Orthorhombic Cu2PbS2Se from first principles

Cu2PbS2Se was derived from Cu2GeS2Se (Imm2; itself a constructed crystal) by replacing Ge by Pb.

How was it computed?
We optimised the atoms and lattice with plane-wave r2SCAN in our DFT code, keeping the symmetry. For comparison we relaxed it with PBEsol (our DFT code), the machine-learned potential PET-MAD-S 1.6 and the hybrid HSE06 (our DFT code).

Computing times, on virtual CPUs of a shared AMD EPYC server
Method | k-points | One run
r2SCAN (our DFT code) | 9×9×9 | 2.6 min on 1 CPU
PBEsol (our DFT code) | 9×9×9 | 73 s on 1 CPU
r2SCAN+D3(BJ) (VASP) | 9×9×9 | not given
v2-sregTM (VASP) | 9×9×9 | not given
HSE06 (our DFT code) | 9×9×9 | 79 s on 12 CPUs
MN12-SX (VASP) | 5×5×5 | not given
PET-MAD-S 1.6 | n/a | 2 s on 1 CPU
One run is the wall time to compute the 6-atom cell from scratch, at fixed geometry with those k-points, plus any analysis of its bands, orbitals and charges, which differs between methods.

The formation energy's elemental references include the S8 molecule. HSE06 tends to make a metal's bands too wide and its moments too large, so a GGA is often nearer to measurement. The density of states is a broadened average over interpolated bands, and can be 20% or more from the value at the Fermi level itself.

Where are the atoms?
The crystal is orthorhombic (Imm2). Its primitive cell in extended XYZ format, in Å:
6
Lattice="-3.9314 0 0 0 0 -5.5216 1.9657 -6.1019 -2.7608" pbc="T T T"
S 0 -2.304 -1.654
S -1.966 -3.798 -4.415
Cu 0 -3.878 -5.573
Cu -1.966 -2.224 -2.813
Pb 0 0 -0.296
Se -1.966 0 -3.871

What does the calculation predict?
Property | r2SCAN | PBEsol | PET-MAD-S 1.6 | HSE06
Formation energy (eV/atom) | −0.325 | −0.235 | −0.318 | −0.280
Volume per atom (Å³) | 22.08 | 21.48 | 22.08 | 22.16
Bulk modulus (GPa) | n/a | 67 | 63 | n/a
Density of states at E_F (states/eV per atom) | 0.62 | 0.65 | n/a | n/a
Shear modulus (GPa) | n/a | 16 | 15 | n/a
Debye temperature from elasticity (K) | n/a | 196 | 191 | n/a
Highest phonon at Γ (cm⁻¹) | n/a | 298 | 295 | n/a

It has no band gap in r2SCAN, and the states at the Fermi level are mainly S p and Cu d.

What is known of its stability?
At 0 K, PBEsol finds no imaginary vibration at the zone centre.